Relaxed surfaces of YNiSb (F-43m)

Miller indices refer to the conventional cell with roughly a = 6.3 Å. A slab's termination, or an adsorbate's site, needn't be the most stable one. Unless it was free, the lattice is the bulk crystal's, which may come from another functional.

A (100) slab with SbY beyond the crystal's formula (Ni4Sb5Y5), relaxed in r2SCAN:
14
Lattice="4.4761 0 0 0 4.4761 0 0 0 27.9604" pbc="T T F"
Sb 2.238 2.238 7.648
Y 0 0 7.669
Ni 0 2.238 9.253
Sb 0 0 10.814
Y 2.238 2.238 10.817
Ni 2.238 0 12.393
Y 0 0 13.98
Sb 2.238 2.238 13.98
Ni 0 2.238 15.568
Sb 0 0 17.146
Y 2.238 2.238 17.143
Ni 2.238 0 18.707
Y 0 0 20.291
Sb 2.238 2.238 20.312

A (100) slab with Sb4Y4 beyond the crystal's formula (Ni6Sb10Y10), relaxed in r2SCAN:
26
Lattice="6.3302 0 0 0 6.3302 0 0 0 27.9604" pbc="T T F"
Sb 3.093 0.072 7.614
Sb 0.072 3.093 7.614
Y 3.23 3.23 7.801
Y 6.266 6.266 7.801
Ni 1.583 1.583 9.3
Y 6.224 3.271 10.743
Y 3.272 6.224 10.743
Sb 0.086 0.084 10.881
Sb 3.079 3.081 10.881
Ni 4.748 1.583 12.394
Ni 1.583 4.748 12.396
Y 0 0.01 13.98
Sb 0 3.181 13.98
Y 3.165 3.155 13.98
Sb 3.165 6.314 13.98
Ni 1.583 1.583 15.567
Ni 4.748 4.748 15.564
Sb 6.245 0.084 17.079
Sb 3.251 3.081 17.079
Y 0.107 3.271 17.217
Y 3.058 6.224 17.217
Ni 4.748 1.583 18.66
Y 3.101 3.23 20.16
Y 0.064 6.266 20.16
Sb 3.237 0.072 20.346
Sb 6.258 3.093 20.346

A (100) slab with Sb3Y3 beyond the crystal's formula (Ni2Sb5Y5), relaxed in r2SCAN:
12
Lattice="4.4761 0 0 0 4.4761 0 0 0 27.9604" pbc="T T F"
Sb 2.238 2.238 7.589
Y 0 0 7.845
Y 2.238 2.238 10.709
Sb 0 0 10.903
Ni 2.238 0 12.407
Y 0 0 13.98
Sb 2.238 2.238 13.98
Ni 0 2.238 15.553
Sb 0 0 17.058
Y 2.238 2.238 17.251
Y 0 0 20.115
Sb 2.238 2.238 20.372
